Relaxed structures from a DFT study of HF adsorbed on bare bixbyite In2O3(111)

They can include metastable forms and reference structures, such as a clean host or a free molecule. Learned potentials proposed many of the starting structures, and made any amorphous part.

A slab (FHIn48O72), relaxed in r2SCAN+rVV10 with the first 40 atoms held:
122
Lattice="14.3236 0 0 -7.1618 12.4046 0 0 0 25" pbc="T T F"
O -0.072 6.263 5
O 1.769 9.211 5
O -1.705 9.331 5
O 3.417 6.011 5.369
O -3.668 6.436 5.37
O 0.243 12.359 5.369
O 10.505 0.03 5.508
O 8.788 2.981 5.468
O 1.933 3.287 5.507
O 5.347 3.3 5.468
O 7.343 6.12 5.468
O 9.039 9.083 5.508
In -0.003 8.268 5.784
In 6.966 1.944 5.857
In 9.152 5.06 5.857
In 5.36 5.396 5.857
In -1.804 5.543 5.966
In 3.259 8.071 5.965
In -1.462 11.191 5.966
In 10.611 2.016 6.104
In 3.6 2.203 6.105
In 1.517 5.307 6.093
In 7.268 8.181 6.105
In -3.327 8.433 6.094
In 1.802 11.065 6.093
In 0.326 2.225 6.333
In -5.4 11.005 6.333
In 5.066 11.575 6.333
O 1.904 0.682 6.372
O 12.775 1.308 6.37
O 6.798 10.41 6.373
O 5.116 0.781 6.595
O 11.085 4.04 6.595
O 5.277 7.579 6.595
O -0.346 4.232 6.854
O 3.665 9.989 6.854
O -3.326 10.585 6.854
O 1.596 7.308 7.069
O -1.633 7.364 7.07
O 0.03 10.133 7.069
O 7.201 2.208 7.968
O 5.441 5.042 7.97
O 8.804 5.143 7.953
O 10.515 1.813 8.231
O 3.481 2.386 8.244
O 7.489 8.211 8.229
O 1.935 4.856 8.39
O -3.913 8.293 8.355
O 1.975 11.645 8.363
O 0.307 1.991 8.468
O -5.596 11.143 8.469
O 5.278 11.681 8.465
In 2.045 0.831 8.816
In 5.347 1.308 8.777
In 12.578 1.363 8.824
In 10.52 3.989 8.751
In 5.596 7.116 8.762
In 6.845 10.216 8.821
In -0.011 4.144 8.967
In 7.146 4.134 8.999
In -3.581 10.327 8.958
In 3.576 10.336 8.972
In 1.741 6.906 9.119
In -2.05 7.442 9.116
In 0.306 10.458 9.114
In 8.714 1.145 9.19
In 3.795 4.27 9.246
In 8.973 6.975 9.17
O -0.312 6.289 9.482
O 1.87 8.994 9.484
O -1.57 9.533 9.478
O -1.941 3.405 9.571
O 5.175 9.023 9.576
O -3.257 12.367 9.58
O 6.824 0.064 9.705
O 10.849 5.886 9.708
O 3.789 6.441 9.735
O 8.866 3.218 9.985
O 7.125 6.085 9.96
O 5.5 3.12 10.069
O 1.66 0.943 10.876
O 12.725 0.971 10.874
O 7.118 10.562 10.864
O 0.318 4.058 11.085
O -3.849 10.048 11.075
O 3.493 10.691 11.084
O 9.05 0.682 11.333
O 9.202 7.497 11.339
O 3.244 4.183 11.432
In -0.339 6.058 11.62
O 1.538 6.964 11.588
O -1.914 7.59 11.578
In 2.085 9.114 11.62
In -1.755 9.664 11.612
O 0.354 10.274 11.58
In 7.048 0.099 11.833
In -1.544 2.973 11.847
In 10.713 6.068 11.838
In -3.876 12.144 11.782
In 3.681 6.272 11.871
In 5.344 9.618 11.857
In 11.055 0.202 11.974
In 1.749 2.765 11.973
In 8.598 9.481 11.971
In 8.961 2.876 12.089
In 7.38 6.375 12.066
In 14.31 0.01 12.153
In 5.246 3.343 12.245
O -1.943 4.989 12.44
O 5.553 5.441 12.36
O -1.903 11.596 12.407
O 7.001 2.14 12.454
O 8.972 4.978 12.46
O 3.794 8.268 12.454
O 3.591 1.701 12.633
O 10.899 2.261 12.576
O 6.914 8.353 12.583
O 0.056 2.014 12.94
O -5.48 11.338 12.929
O 5.384 11.476 12.943
H 3.827 1.867 13.572
F 4.662 3.304 14.198

A slab (FHIn48O72), relaxed in r2SCAN+rVV10 with the first 40 atoms held:
122
Lattice="14.3236 0 0 -7.1618 12.4046 0 0 0 25" pbc="T T F"
O -0.072 6.263 5
O 1.769 9.211 5
O -1.705 9.331 5
O 3.417 6.011 5.369
O -3.668 6.436 5.37
O 0.243 12.359 5.369
O 10.505 0.03 5.508
O 8.788 2.981 5.468
O 1.933 3.287 5.507
O 5.347 3.3 5.468
O 7.343 6.12 5.468
O 9.039 9.083 5.508
In -0.003 8.268 5.784
In 6.966 1.944 5.857
In 9.152 5.06 5.857
In 5.36 5.396 5.857
In -1.804 5.543 5.966
In 3.259 8.071 5.965
In -1.462 11.191 5.966
In 10.611 2.016 6.104
In 3.6 2.203 6.105
In 1.517 5.307 6.093
In 7.268 8.181 6.105
In -3.327 8.433 6.094
In 1.802 11.065 6.093
In 0.326 2.225 6.333
In -5.4 11.005 6.333
In 5.066 11.575 6.333
O 1.904 0.682 6.372
O 12.775 1.308 6.37
O 6.798 10.41 6.373
O 5.116 0.781 6.595
O 11.085 4.04 6.595
O 5.277 7.579 6.595
O -0.346 4.232 6.854
O 3.665 9.989 6.854
O -3.326 10.585 6.854
O 1.596 7.308 7.069
O -1.633 7.364 7.07
O 0.03 10.133 7.069
O 7.218 2.2 7.956
O 5.455 5.049 7.957
O 8.804 5.151 7.956
O 10.519 1.814 8.234
O 3.47 2.384 8.235
O 7.488 8.202 8.235
O 1.931 4.864 8.37
O -3.917 8.296 8.37
O 1.978 11.645 8.37
O 0.309 1.988 8.469
O -5.597 11.138 8.469
O 5.28 11.679 8.469
In 2.045 0.823 8.831
In 5.347 1.291 8.752
In 12.583 1.36 8.831
In 10.527 3.985 8.752
In 5.603 7.125 8.752
In 6.849 10.218 8.83
In -0.003 4.135 8.976
In 7.159 4.134 8.97
In -3.581 10.335 8.976
In 3.577 10.334 8.975
In 1.736 6.906 9.119
In -2.052 7.444 9.12
In 0.308 10.456 9.12
In 8.716 1.145 9.189
In 3.792 4.28 9.19
In 8.97 6.976 9.189
O -0.318 6.275 9.476
O 1.882 8.992 9.476
O -1.571 9.538 9.476
O -1.936 3.401 9.582
O 5.18 9.028 9.581
O -3.252 12.377 9.582
O 6.828 0.074 9.708
O 10.841 5.877 9.708
O 3.808 6.45 9.709
O 5.513 3.116 9.987
O 8.864 3.217 9.987
O 7.101 6.068 9.987
O 1.628 0.9 10.881
O 12.725 0.961 10.881
O 7.124 10.54 10.88
O 0.34 4.039 11.099
O -3.836 10.086 11.1
O 3.489 10.68 11.099
O 9.042 0.692 11.352
O 3.237 4.224 11.353
O 9.198 7.485 11.352
O 1.553 6.95 11.538
O -1.923 7.58 11.535
O 0.362 10.277 11.531
In -0.331 6.053 11.615
In 2.079 9.091 11.615
In -1.755 9.66 11.616
In 7.049 0.088 11.833
In 10.718 6.06 11.834
In 3.71 6.252 11.835
In -1.52 2.965 11.856
In 5.349 9.606 11.855
In -3.836 12.234 11.855
In 11.06 0.196 11.979
In 1.799 2.724 11.979
In 8.619 9.48 11.978
In 8.959 2.87 12.086
In 5.165 3.207 12.087
In 7.353 6.324 12.087
In 7.159 12.403 12.163
O 6.974 2.147 12.482
O -1.935 4.988 12.451
O 8.972 4.966 12.482
O 5.531 5.287 12.482
O 3.804 8.236 12.451
O -1.877 11.581 12.451
O 3.664 1.828 12.581
O 10.903 2.259 12.581
O 6.911 8.314 12.581
O 0.068 2.005 12.951
O -5.462 11.339 12.951
O 5.386 11.461 12.951
F -0.012 8.314 13.878
H -0.021 8.337 14.803

A slab (FHIn48O72), relaxed in r2SCAN+rVV10 with the first 40 atoms held:
122
Lattice="14.3236 0 0 -7.1618 12.4046 0 0 0 25" pbc="T T F"
O -0.072 6.263 5
O 1.769 9.211 5
O -1.705 9.331 5
O 3.417 6.011 5.369
O -3.668 6.436 5.37
O 0.243 12.359 5.369
O 10.505 0.03 5.508
O 8.788 2.981 5.468
O 1.933 3.287 5.507
O 5.347 3.3 5.468
O 7.343 6.12 5.468
O 9.039 9.083 5.508
In -0.003 8.268 5.784
In 6.966 1.944 5.857
In 9.152 5.06 5.857
In 5.36 5.396 5.857
In -1.804 5.543 5.966
In 3.259 8.071 5.965
In -1.462 11.191 5.966
In 10.611 2.016 6.104
In 3.6 2.203 6.105
In 1.517 5.307 6.093
In 7.268 8.181 6.105
In -3.327 8.433 6.094
In 1.802 11.065 6.093
In 0.326 2.225 6.333
In -5.4 11.005 6.333
In 5.066 11.575 6.333
O 1.904 0.682 6.372
O 12.775 1.308 6.37
O 6.798 10.41 6.373
O 5.116 0.781 6.595
O 11.085 4.04 6.595
O 5.277 7.579 6.595
O -0.346 4.232 6.854
O 3.665 9.989 6.854
O -3.326 10.585 6.854
O 1.596 7.308 7.069
O -1.633 7.364 7.07
O 0.03 10.133 7.069
O 7.198 2.224 7.945
O 8.804 5.188 7.942
O 5.447 5.051 7.956
O 10.525 1.826 8.224
O 3.477 2.381 8.234
O 7.486 8.213 8.233
O 1.982 11.64 8.336
O 1.925 4.862 8.381
O -3.918 8.301 8.365
O 0.28 1.967 8.482
O -5.603 11.137 8.477
O 5.282 11.677 8.472
In 5.596 7.114 8.74
In 2.052 0.831 8.806
In 5.363 1.271 8.783
In 10.532 3.999 8.751
In 6.848 10.219 8.804
In 12.552 1.334 8.902
In -0.01 4.119 8.985
In 7.157 4.158 8.968
In -3.576 10.335 8.972
In 3.57 10.355 8.973
In 8.686 1.167 9.102
In 1.738 6.913 9.122
In -2.045 7.446 9.116
In 0.305 10.466 9.125
In 3.789 4.272 9.196
In 8.973 6.984 9.183
O -0.313 6.27 9.484
O 1.915 8.999 9.49
O -1.58 9.527 9.467
O -1.945 3.368 9.627
O 5.179 9.022 9.555
O -3.263 12.373 9.575
O 6.836 0.053 9.733
O 10.859 5.891 9.71
O 3.804 6.449 9.719
O 5.514 3.12 9.986
O 8.864 3.312 9.955
O 7.093 6.095 9.985
O 1.652 0.928 10.857
O 7.065 10.561 10.891
O 12.623 0.866 10.981
O 9.084 0.83 11.11
O 0.33 4.023 11.109
O -3.835 10.106 11.103
O 3.582 10.675 11.127
O 9.197 7.509 11.339
O 3.24 4.211 11.355
O 0.37 10.219 11.48
In -0.332 6.035 11.618
O 1.546 6.958 11.586
O -1.906 7.591 11.584
In 2.105 9.111 11.641
In -1.748 9.682 11.604
In 5.351 9.503 11.747
In 10.725 6.085 11.839
In 3.699 6.223 11.844
In -3.778 12.249 11.849
In -1.57 2.936 11.89
In 0.037 0.041 12.049
In 7.276 0.01 11.958
In 1.804 2.736 11.987
In 8.956 2.9 12.044
In 8.624 9.499 11.966
In 10.829 0.18 12.103
In 5.208 3.168 12.091
In 7.357 6.319 12.083
O -1.947 4.974 12.44
O 3.821 8.213 12.449
O -1.806 11.604 12.414
O 7.018 2.127 12.476
O 8.983 4.996 12.48
O 5.54 5.273 12.471
O 3.664 1.833 12.591
O 6.917 8.325 12.575
O 10.866 2.254 12.655
O 0.057 1.984 12.938
O -5.48 11.369 12.912
O 5.391 11.422 13.076
F 1.912 11.896 13.285
H 5.445 11.321 14.034

A slab (FHIn48O72), relaxed in r2SCAN+rVV10 with the first 40 atoms held:
122
Lattice="14.3236 0 0 -7.1618 12.4046 0 0 0 25" pbc="T T F"
O -0.072 6.263 5
O 1.769 9.211 5
O -1.705 9.331 5
O 3.417 6.011 5.369
O -3.668 6.436 5.37
O 0.243 12.359 5.369
O 10.505 0.03 5.508
O 8.788 2.981 5.468
O 1.933 3.287 5.507
O 5.347 3.3 5.468
O 7.343 6.12 5.468
O 9.039 9.083 5.508
In -0.003 8.268 5.784
In 6.966 1.944 5.857
In 9.152 5.06 5.857
In 5.36 5.396 5.857
In -1.804 5.543 5.966
In 3.259 8.071 5.965
In -1.462 11.191 5.966
In 10.611 2.016 6.104
In 3.6 2.203 6.105
In 1.517 5.307 6.093
In 7.268 8.181 6.105
In -3.327 8.433 6.094
In 1.802 11.065 6.093
In 0.326 2.225 6.333
In -5.4 11.005 6.333
In 5.066 11.575 6.333
O 1.904 0.682 6.372
O 12.775 1.308 6.37
O 6.798 10.41 6.373
O 5.116 0.781 6.595
O 11.085 4.04 6.595
O 5.277 7.579 6.595
O -0.346 4.232 6.854
O 3.665 9.989 6.854
O -3.326 10.585 6.854
O 1.596 7.308 7.069
O -1.633 7.364 7.07
O 0.03 10.133 7.069
O 7.22 2.201 7.961
O 5.449 5.044 7.954
O 8.814 5.147 7.969
O 10.507 1.834 8.241
O 3.47 2.378 8.236
O 7.484 8.193 8.234
O 1.939 4.863 8.357
O -3.911 8.29 8.36
O 1.979 11.643 8.365
O 0.308 1.981 8.465
O -5.599 11.133 8.468
O 5.281 11.68 8.47
In 5.593 7.123 8.747
In 2.043 0.818 8.83
In 5.34 1.283 8.755
In 12.576 1.363 8.825
In 10.537 4.017 8.787
In 6.853 10.212 8.841
In 0.007 4.128 8.965
In 7.152 4.13 8.972
In -3.59 10.325 8.978
In 3.58 10.335 8.973
In 1.739 6.906 9.113
In -2.044 7.44 9.122
In 0.306 10.453 9.113
In 8.713 1.144 9.174
In 3.79 4.276 9.191
In 8.971 6.974 9.192
O -0.304 6.269 9.465
O 1.875 8.995 9.48
O -1.573 9.547 9.472
O -1.929 3.402 9.566
O 5.178 9.026 9.58
O -3.256 12.366 9.586
O 6.829 0.067 9.704
O 3.799 6.451 9.711
O 10.838 5.908 9.789
O 5.511 3.107 9.991
O 8.857 3.238 10.024
O 7.067 6.048 9.988
O 1.623 0.896 10.877
O 12.709 0.971 10.878
O 7.128 10.534 10.89
O 0.362 4.02 11.074
O -3.846 10.057 11.105
O 3.491 10.685 11.094
O 9.038 0.659 11.334
O 9.091 7.474 11.293
O 3.235 4.222 11.351
O -1.822 7.623 11.531
In -0.307 6.016 11.601
O 1.551 6.956 11.567
In 2.087 9.098 11.613
In -1.762 9.687 11.613
O 0.363 10.275 11.573
In 7.037 0.066 11.832
In -1.533 2.975 11.846
In 3.686 6.251 11.841
In 5.343 9.625 11.861
In -3.851 12.232 11.857
In 11.065 0.192 11.984
In 1.796 2.716 11.983
In -3.519 6.312 11.957
In 8.619 9.469 12.026
In 8.939 2.756 12.076
In 5.155 3.208 12.088
In 7.263 6.416 12.062
In 14.318 0.001 12.163
O -1.937 4.985 12.379
O 3.809 8.239 12.434
O -1.896 11.594 12.443
O 6.955 2.116 12.483
O 5.513 5.296 12.484
O 3.658 1.828 12.577
O 10.883 2.251 12.595
O 8.796 4.88 12.604
O 6.88 8.362 12.639
O 0.053 2.008 12.938
O -5.467 11.347 12.951
O 5.385 11.473 12.955
H 9.101 5.125 13.497
F 10.174 6.818 13.812

A slab (FHIn48O72), relaxed in r2SCAN+rVV10 with the first 40 atoms held:
122
Lattice="14.3236 0 0 -7.1618 12.4046 0 0 0 25" pbc="T T F"
O -0.072 6.263 5
O 1.769 9.211 5
O -1.705 9.331 5
O 3.417 6.011 5.369
O -3.668 6.436 5.37
O 0.243 12.359 5.369
O 10.505 0.03 5.508
O 8.788 2.981 5.468
O 1.933 3.287 5.507
O 5.347 3.3 5.468
O 7.343 6.12 5.468
O 9.039 9.083 5.508
In -0.003 8.268 5.784
In 6.966 1.944 5.857
In 9.152 5.06 5.857
In 5.36 5.396 5.857
In -1.804 5.543 5.966
In 3.259 8.071 5.965
In -1.462 11.191 5.966
In 10.611 2.016 6.104
In 3.6 2.203 6.105
In 1.517 5.307 6.093
In 7.268 8.181 6.105
In -3.327 8.433 6.094
In 1.802 11.065 6.093
In 0.326 2.225 6.333
In -5.4 11.005 6.333
In 5.066 11.575 6.333
O 1.904 0.682 6.372
O 12.775 1.308 6.37
O 6.798 10.41 6.373
O 5.116 0.781 6.595
O 11.085 4.04 6.595
O 5.277 7.579 6.595
O -0.346 4.232 6.854
O 3.665 9.989 6.854
O -3.326 10.585 6.854
O 1.596 7.308 7.069
O -1.633 7.364 7.07
O 0.03 10.133 7.069
O 7.209 2.193 7.969
O 5.456 5.048 7.961
O 8.803 5.159 7.954
O 10.513 1.823 8.233
O 3.494 2.384 8.242
O 7.484 8.206 8.236
O 1.929 4.865 8.365
O -3.922 8.29 8.357
O 1.97 11.643 8.361
O 0.309 1.987 8.47
O -5.603 11.142 8.465
O 5.276 11.683 8.468
In 10.531 3.995 8.746
In 2.051 0.827 8.825
In 5.37 1.267 8.787
In 12.576 1.36 8.842
In 5.6 7.134 8.755
In 6.846 10.222 8.829
In -0.004 4.133 8.973
In 7.16 4.141 8.972
In -3.593 10.33 8.965
In 3.572 10.347 8.977
In 1.735 6.909 9.113
In -2.053 7.441 9.113
In 0.301 10.45 9.121
In 8.713 1.144 9.192
In 3.793 4.282 9.174
In 8.968 6.98 9.191
O -0.312 6.279 9.48
O 1.89 8.989 9.472
O -1.583 9.529 9.465
O -1.936 3.403 9.58
O 5.173 9.038 9.585
O -3.254 12.37 9.566
O 10.846 5.885 9.71
O 3.803 6.453 9.704
O 6.856 0.06 9.789
O 5.535 3.111 10.024
O 8.864 3.256 9.988
O 7.094 6.074 9.991
O 1.645 0.908 10.877
O 12.718 0.961 10.891
O 7.123 10.547 10.877
O 0.344 4.034 11.094
O -3.864 10.077 11.074
O 3.468 10.702 11.105
O 9.086 0.79 11.294
O 3.211 4.243 11.334
O 9.198 7.487 11.351
O 0.348 10.168 11.531
In -0.328 6.044 11.613
O 1.552 6.949 11.573
O -1.915 7.579 11.567
In 2.106 9.083 11.613
In -1.8 9.659 11.601
In 10.73 6.083 11.841
In 3.698 6.273 11.832
In -3.821 12.24 11.845
In -1.501 2.961 11.861
In 5.354 9.62 11.857
In 11.05 0.201 12.026
In 1.793 2.722 11.983
In 8.614 9.487 11.982
In 0.061 12.292 11.957
In 9.084 2.902 12.062
In 5.077 3.281 12.076
In 7.359 6.332 12.088
In 0.001 0 12.163
O -1.934 4.982 12.434
O 3.824 8.245 12.443
O -1.879 11.585 12.379
O 8.989 4.978 12.484
O 5.514 5.319 12.482
O 3.667 1.849 12.594
O 6.988 2.345 12.605
O 10.961 2.262 12.639
O 6.913 8.318 12.576
O -5.452 11.35 12.938
O 0.079 2.001 12.955
O 5.395 11.461 12.951
H 7.048 1.955 13.498
F 7.975 0.185 13.813

A slab (FHIn48O72), relaxed in r2SCAN+rVV10 with the first 40 atoms held:
122
Lattice="14.3236 0 0 -7.1618 12.4046 0 0 0 25" pbc="T T F"
O -0.072 6.263 5
O 1.769 9.211 5
O -1.705 9.331 5
O 3.417 6.011 5.369
O -3.668 6.436 5.37
O 0.243 12.359 5.369
O 10.505 0.03 5.508
O 8.788 2.981 5.468
O 1.933 3.287 5.507
O 5.347 3.3 5.468
O 7.343 6.12 5.468
O 9.039 9.083 5.508
In -0.003 8.268 5.784
In 6.966 1.944 5.857
In 9.152 5.06 5.857
In 5.36 5.396 5.857
In -1.804 5.543 5.966
In 3.259 8.071 5.965
In -1.462 11.191 5.966
In 10.611 2.016 6.104
In 3.6 2.203 6.105
In 1.517 5.307 6.093
In 7.268 8.181 6.105
In -3.327 8.433 6.094
In 1.802 11.065 6.093
In 0.326 2.225 6.333
In -5.4 11.005 6.333
In 5.066 11.575 6.333
O 1.904 0.682 6.372
O 12.775 1.308 6.37
O 6.798 10.41 6.373
O 5.116 0.781 6.595
O 11.085 4.04 6.595
O 5.277 7.579 6.595
O -0.346 4.232 6.854
O 3.665 9.989 6.854
O -3.326 10.585 6.854
O 1.596 7.308 7.069
O -1.633 7.364 7.07
O 0.03 10.133 7.069
O 7.227 2.195 7.955
O 5.453 5.049 7.953
O 8.798 5.135 7.952
O 10.512 1.803 8.23
O 3.471 2.4 8.225
O 7.49 8.206 8.235
O 1.934 4.867 8.365
O -3.913 8.293 8.35
O 1.967 11.619 8.389
O 0.31 1.986 8.471
O -5.603 11.156 8.458
O 5.304 11.663 8.48
In 5.37 1.308 8.737
In 2.049 0.834 8.792
In 12.574 1.356 8.803
In 10.527 3.978 8.758
In 5.608 7.13 8.755
In 6.889 10.216 8.897
In -3.578 10.339 8.947
In -0.003 4.138 8.967
In 7.159 4.13 8.973
In 3.583 10.329 8.987
In 1.741 6.911 9.116
In -2.044 7.448 9.13
In 8.714 1.121 9.198
In 3.795 4.29 9.183
In 8.977 6.959 9.156
In 0.264 10.426 9.151
O 3.922 0.011 9.524
O -0.295 6.268 9.465
O 1.872 8.992 9.498
O -1.931 3.385 9.574
O 5.218 9.04 9.624
O -1.621 9.548 9.559
O 6.825 0.059 9.716
O 10.858 5.86 9.691
O 3.805 6.465 9.709
O 5.511 3.117 9.984
O 8.862 3.196 9.987
O 7.08 6.056 9.979
O 1.633 0.865 10.873
O 12.691 0.95 10.853
O -3.965 10.252 11.008
O 7.248 10.504 10.978
O 0.339 4.021 11.087
O 3.505 10.666 11.111
O 3.236 4.223 11.343
O 9.189 7.43 11.256
O 9.035 0.665 11.36
O -1.908 7.53 11.468
In -0.324 6.035 11.602
O 1.553 6.949 11.592
In 2.078 9.102 11.638
O 0.311 10.219 11.626
In -3.754 12.317 11.714
In 7.054 0.013 11.844
In -1.544 2.964 11.841
In 10.729 6.084 11.843
In 3.707 6.251 11.839
In -1.994 9.593 11.769
In 5.411 9.574 11.886
In 11.044 0.174 11.985
In 1.791 2.728 11.964
In 14.27 0.013 12.052
In 8.947 2.852 12.089
In 5.181 3.209 12.083
In 7.368 6.303 12.076
In 8.785 9.35 12.102
O -1.932 4.973 12.439
O 3.832 8.235 12.439
O -1.917 11.583 12.44
O 6.964 2.108 12.468
O 8.982 4.951 12.472
O 5.533 5.284 12.478
O 3.653 1.843 12.573
O 10.897 2.234 12.578
O 6.989 8.296 12.65
O 0.062 1.973 12.915
O 5.414 11.455 12.939
O -5.44 11.418 13.057
F -3.678 8.924 13.223
H -5.335 11.495 14.012
